Relaxed structures: R-3m B(11-20) on P3121 GeO2(10-11)

2 cells of B(11-20) on 2 of GeO2(10-11), with [1-10-1] along [1-210]; the film is strained by +1.8% and −3.1% in the plane and −0.1% along its normal. The learned potential PET-MAD placed the film on the substrate, for up to three pairs of terminations. DFT then relaxed up to 6 Å on each side of the interface, with the rest of the substrate held and the rest of the film rigid, and the same atoms of each slab alone.

The interface (B168Ge36O72), relaxed in r2SCAN+rVV10:
276
Lattice="4.9275 0 0 0 14.1621 0 0 0 51.2" pbc="T T F"
O 1.524 1.927 6.829
O 3.988 9.008 6.829
O 4.482 4.033 7.538
O 2.019 11.114 7.538
Ge 0.605 2.662 7.979
Ge 3.069 9.743 7.979
O 2.32 5.785 8.124
O 4.783 12.866 8.124
Ge 3.925 5.257 8.575
Ge 1.462 12.338 8.575
O 4.749 6.808 8.673
O 2.285 13.889 8.673
Ge 1.492 7.062 8.927
Ge 3.956 14.143 8.927
O 4.391 1.62 8.984
O 1.927 8.701 8.984
O 1.402 3.348 9.464
O 3.866 10.428 9.464
O 3.895 4.797 10.285
O 1.431 11.878 10.285
O 1.803 6.716 10.881
O 4.267 13.797 10.881
Ge 1.156 2.746 11.057
Ge 3.62 9.827 11.057
O 2.004 1.218 11.357
O 4.468 8.299 11.357
Ge 2.807 5.279 11.52
Ge 0.343 12.361 11.52
O 4.503 2.464 11.744
O 2.039 9.545 11.744
Ge 3.618 1 11.946
Ge 1.154 8.081 11.946
O 1.726 4.053 12.09
O 4.19 11.134 12.09
O 3.76 5.784 12.876
O 1.296 12.865 12.876
O 3.76 0.464 13.588
O 1.296 7.545 13.588
O 1.726 2.195 14.375
O 4.19 9.276 14.375
Ge 3.564 5.299 14.549
Ge 1.1 12.38 14.549
O 4.369 3.769 14.839
O 1.905 10.85 14.839
Ge 2.727 0.869 14.935
Ge 0.264 7.95 14.935
O 1.905 5.05 15.031
O 4.369 12.131 15.031
Ge 1.1 3.521 15.32
Ge 3.564 10.602 15.32
O 4.19 6.625 15.495
O 1.726 13.706 15.495
O 3.76 1.275 16.282
O 1.296 8.356 16.282
O 1.296 3.035 16.993
O 3.76 10.116 16.993
O 4.19 4.766 17.78
O 1.726 11.847 17.78
Ge 3.564 0.789 17.955
Ge 1.1 7.871 17.955
O 1.905 6.341 18.244
O 4.369 13.422 18.244
Ge 0.264 3.441 18.34
Ge 2.727 10.522 18.34
O 1.905 0.541 18.436
O 4.369 7.622 18.436
Ge 3.564 6.092 18.726
Ge 1.1 13.173 18.726
O 4.19 2.115 18.9
O 1.726 9.196 18.9
O 1.296 3.846 19.687
O 3.76 10.927 19.687
O 3.76 5.607 20.398
O 1.296 12.688 20.398
O 4.127 0.205 21.163
Ge 1.028 3.351 21.325
Ge 3.651 10.385 21.351
O 1.785 1.784 21.511
O 1.86 7.279 21.504
O 4.276 3.113 21.703
O 4.471 8.871 21.709
Ge 0.264 13.093 21.73
O 1.996 10.157 21.836
Ge 2.832 5.876 21.882
Ge 3.448 1.586 21.965
O 1.748 4.569 22.333
Ge 1.184 8.681 22.295
O 4.31 11.695 22.279
O 1.408 13.507 22.986
O 3.885 5.99 23.316
O 3.566 1.333 23.662
O 1.301 8.416 24.003
Ge 1.139 12.839 24.578
O 4.367 12.825 24.786
Ge 3.59 5.935 25.047
Ge 2.846 1.509 25.201
O 4.271 10.167 25.181
O 2.017 11.476 25.165
Ge 0.487 8.924 25.46
O 2.007 2.993 25.603
O 1.912 6.133 25.583
O 1.798 14.146 25.649
O 4.23 7.551 25.778
Ge 3.663 11.642 25.961
O 4.219 1.16 26.203
O 4.268 4.949 26.396
O 1.475 9.139 26.838
B 2.145 6.433 26.983
B 3.637 7.438 27.145
B 2.112 13.809 27.115
B 3.653 0.51 27.323
Ge 1.53 3.009 27.417
B 3.672 5.68 27.526
B 2.115 8.116 27.604
B 3.47 12.849 27.641
B 2.118 1.117 27.955
B 2.163 5.289 28.377
B 1.212 6.787 28.419
B 4.517 6.891 28.507
B 3.63 8.479 28.594
B 2.002 12.333 28.587
B 1.173 13.95 28.597
B 4.477 13.993 28.64
B 3.602 1.39 28.84
B 3.654 5.589 29.289
B 2.06 8.012 29.352
B 1.121 10.95 29.447
B 3.571 12.696 29.364
B 4.522 9.785 29.478
B 2.049 0.906 29.593
B 4.52 2.688 29.57
B 1.058 3.737 29.598
B 2.115 6.271 29.871
B 3.573 7.295 29.942
B 2.068 13.37 30.03
B 3.55 0.194 30.108
B 4.497 4.437 30.084
B 1.162 9.204 30.074
B 4.492 11.51 30.06
B 1.144 2.097 30.218
B 3.649 3.243 31.017
B 2.025 3.352 31.02
B 1.094 4.856 30.961
B 4.605 8.855 30.995
B 3.647 10.309 30.975
B 2.016 10.438 30.958
B 1.065 11.898 30.965
B 4.587 1.749 31.073
B 4.514 4.497 31.842
B 1.174 9.209 31.841
B 4.497 11.565 31.833
B 1.169 2.142 31.92
B 3.577 0.272 31.999
B 2.113 6.336 31.988
B 3.575 7.355 31.961
B 2.1 13.417 31.997
B 4.572 2.805 32.441
B 1.109 3.818 32.439
B 4.572 9.886 32.441
B 1.109 10.899 32.439
B 2.05 0.945 32.571
B 3.63 5.672 32.574
B 2.05 8.026 32.571
B 3.63 12.753 32.574
B 3.567 1.327 33.435
B 2.111 5.296 33.436
B 1.189 6.795 33.437
B 4.49 6.907 33.437
B 3.567 8.408 33.435
B 2.111 12.377 33.436
B 1.189 13.876 33.437
B 4.49 13.988 33.437
B 2.05 0.945 34.301
B 3.629 5.673 34.301
B 2.05 8.026 34.301
B 3.629 12.754 34.301
B 4.572 2.806 34.431
B 1.11 3.816 34.433
B 4.572 9.887 34.431
B 1.11 10.897 34.433
B 3.573 0.277 34.885
B 2.108 6.345 34.886
B 3.573 7.358 34.885
B 2.108 13.426 34.886
B 1.167 2.132 35.019
B 4.514 4.485 35.017
B 1.167 9.213 35.019
B 4.514 11.567 35.017
B 4.575 1.755 35.882
B 3.653 3.254 35.883
B 2.026 3.366 35.883
B 1.103 4.868 35.88
B 4.575 8.836 35.882
B 3.653 10.335 35.883
B 2.026 10.447 35.883
B 1.103 11.949 35.88
B 1.166 2.133 36.747
B 4.513 4.485 36.747
B 1.166 9.214 36.747
B 4.513 11.566 36.747
B 3.574 0.276 36.879
B 2.108 6.347 36.877
B 3.574 7.357 36.879
B 2.108 13.428 36.877
B 4.572 2.805 37.332
B 1.109 3.818 37.331
B 4.572 9.886 37.332
B 1.109 10.899 37.331
B 2.05 0.945 37.462
B 3.63 5.672 37.465
B 2.05 8.026 37.462
B 3.63 12.753 37.465
B 3.567 1.327 38.326
B 2.111 5.296 38.328
B 1.189 6.795 38.328
B 4.49 6.907 38.328
B 3.567 8.408 38.326
B 2.111 12.377 38.328
B 1.189 13.876 38.328
B 4.49 13.988 38.328
B 2.05 0.945 39.193
B 3.629 5.673 39.193
B 2.05 8.026 39.193
B 3.629 12.754 39.193
B 4.572 2.806 39.323
B 1.11 3.816 39.325
B 4.572 9.887 39.323
B 1.11 10.897 39.325
B 3.573 0.277 39.776
B 2.108 6.345 39.778
B 3.573 7.358 39.776
B 2.108 13.426 39.778
B 1.181 2.139 39.902
B 4.499 4.479 39.903
B 1.181 9.22 39.902
B 4.499 11.56 39.903
B 4.606 1.78 40.759
B 3.66 3.234 40.766
B 2.02 3.385 40.766
B 1.072 4.838 40.76
B 4.606 8.861 40.759
B 3.66 10.315 40.766
B 2.02 10.466 40.766
B 1.072 11.919 40.76
B 1.156 2.188 41.648
B 4.523 4.43 41.65
B 1.156 9.269 41.648
B 4.523 11.511 41.65
B 3.581 0.281 41.701
B 2.095 6.343 41.7
B 3.581 7.362 41.701
B 2.095 13.424 41.7
B 2.068 0.97 42.26
B 4.526 2.732 42.272
B 1.153 3.885 42.273
B 3.611 5.647 42.26
B 2.068 8.052 42.26
B 4.526 9.813 42.272
B 1.153 10.966 42.273
B 3.611 12.728 42.26
B 3.645 1.435 43.104
B 2.03 5.186 43.099
B 1.169 6.793 43.127
B 4.505 6.91 43.13
B 3.645 8.516 43.104
B 2.03 12.267 43.099
B 1.169 13.874 43.127
B 4.505 13.991 43.13
B 2.165 0.865 43.934
B 3.51 5.757 43.931
B 2.165 7.946 43.934
B 3.51 12.838 43.931
B 3.535 0.223 44.472
B 2.139 6.395 44.468
B 3.535 7.304 44.472
B 2.139 13.476 44.468

The strained slab of R-3m B(11-20) alone (B168), relaxed in r2SCAN+rVV10:
168
Lattice="4.9275 0 0 0 14.1621 0 0 0 30.24" pbc="T T F"
B 3.445 0.371 6.477
B 2.062 6.558 6.477
B 3.444 7.452 6.478
B 2.063 13.639 6.477
B 2.092 1.01 7.019
B 3.415 5.918 7.019
B 2.091 8.091 7.02
B 3.415 12.999 7.018
B 1.082 6.942 7.833
B 4.423 7.067 7.833
B 1.083 14.023 7.832
B 4.424 14.148 7.832
B 3.547 1.593 7.869
B 1.959 5.334 7.869
B 3.546 8.675 7.869
B 1.96 12.416 7.868
B 1.972 1.126 8.67
B 4.445 2.898 8.723
B 1.06 4.03 8.722
B 3.534 5.802 8.67
B 1.971 8.207 8.671
B 4.445 9.979 8.722
B 1.06 11.111 8.722
B 3.535 12.883 8.67
B 3.485 0.438 9.266
B 1.069 2.322 9.339
B 4.436 4.606 9.339
B 2.021 6.49 9.266
B 3.484 7.519 9.267
B 1.069 9.403 9.34
B 4.436 11.687 9.339
B 2.022 13.571 9.266
B 4.516 1.945 10.231
B 3.569 3.402 10.221
B 1.936 3.527 10.221
B 0.989 4.984 10.23
B 4.516 9.026 10.231
B 3.569 10.483 10.221
B 1.936 10.608 10.221
B 0.989 12.065 10.23
B 1.088 2.288 11.092
B 4.418 4.641 11.091
B 1.088 9.369 11.092
B 4.418 11.722 11.091
B 3.483 0.43 11.227
B 2.022 6.497 11.227
B 3.483 7.511 11.227
B 2.022 13.578 11.227
B 4.484 2.959 11.677
B 1.022 3.972 11.676
B 4.484 10.04 11.677
B 1.022 11.053 11.676
B 1.963 1.099 11.807
B 3.543 5.826 11.81
B 1.963 8.18 11.807
B 3.543 12.908 11.81
B 3.479 1.481 12.671
B 2.024 5.45 12.673
B 1.102 6.949 12.673
B 4.402 7.061 12.673
B 3.479 8.562 12.671
B 2.024 12.531 12.673
B 1.102 14.03 12.673
B 4.402 14.142 12.673
B 1.962 1.099 13.538
B 3.542 5.827 13.538
B 1.962 8.18 13.538
B 3.542 12.908 13.538
B 4.484 2.961 13.668
B 1.023 3.97 13.67
B 4.484 10.042 13.668
B 1.023 11.051 13.67
B 3.485 0.431 14.122
B 2.02 6.499 14.123
B 3.485 7.513 14.122
B 2.02 13.58 14.123
B 1.079 2.286 14.256
B 4.426 4.64 14.253
B 1.079 9.367 14.256
B 4.426 11.721 14.253
B 4.488 1.909 15.118
B 3.565 3.409 15.119
B 1.938 3.52 15.119
B 1.015 5.022 15.117
B 4.488 8.991 15.118
B 3.565 10.49 15.119
B 1.938 10.601 15.119
B 1.015 12.103 15.117
B 1.078 2.287 15.984
B 4.426 4.639 15.983
B 1.078 9.368 15.984
B 4.426 11.72 15.983
B 3.487 0.43 16.116
B 2.02 6.501 16.113
B 3.487 7.511 16.116
B 2.02 13.582 16.113
B 4.484 2.959 16.569
B 1.022 3.972 16.567
B 4.484 10.04 16.569
B 1.022 11.053 16.567
B 1.963 1.099 16.699
B 3.543 5.826 16.702
B 1.963 8.18 16.699
B 3.543 12.908 16.702
B 3.479 1.481 17.563
B 2.024 5.45 17.564
B 1.102 6.949 17.565
B 4.402 7.061 17.565
B 3.479 8.562 17.563
B 2.024 12.531 17.564
B 1.102 14.03 17.565
B 4.402 14.142 17.565
B 1.962 1.099 18.429
B 3.542 5.827 18.43
B 1.962 8.18 18.429
B 3.542 12.908 18.43
B 4.484 2.961 18.559
B 1.023 3.97 18.561
B 4.484 10.042 18.559
B 1.023 11.051 18.561
B 3.485 0.431 19.013
B 2.02 6.499 19.014
B 3.485 7.513 19.013
B 2.02 13.58 19.014
B 1.093 2.293 19.139
B 4.412 4.633 19.139
B 1.093 9.374 19.139
B 4.412 11.714 19.139
B 4.518 1.935 19.995
B 3.572 3.388 20.003
B 1.932 3.539 20.003
B 0.984 4.992 19.997
B 4.518 9.016 19.995
B 3.572 10.469 20.003
B 1.932 10.62 20.003
B 0.984 12.074 19.997
B 3.493 0.435 20.938
B 1.069 2.342 20.884
B 4.436 4.584 20.886
B 2.007 6.497 20.937
B 3.493 7.516 20.938
B 1.069 9.423 20.884
B 4.436 11.665 20.886
B 2.007 13.578 20.937
B 1.98 1.125 21.496
B 4.438 2.887 21.508
B 1.065 4.039 21.509
B 3.523 5.801 21.497
B 1.98 8.206 21.496
B 4.438 9.968 21.508
B 1.065 11.12 21.509
B 3.523 12.882 21.497
B 3.558 1.589 22.341
B 1.942 5.34 22.335
B 3.558 8.67 22.341
B 1.942 12.421 22.335
B 1.081 6.947 22.363
B 4.418 7.064 22.367
B 1.081 14.028 22.363
B 4.418 14.145 22.367
B 2.078 1.019 23.17
B 3.422 5.911 23.168
B 2.078 8.1 23.17
B 3.422 12.992 23.168
B 3.447 0.377 23.708
B 2.052 6.55 23.705
B 3.447 7.459 23.708
B 2.052 13.631 23.705
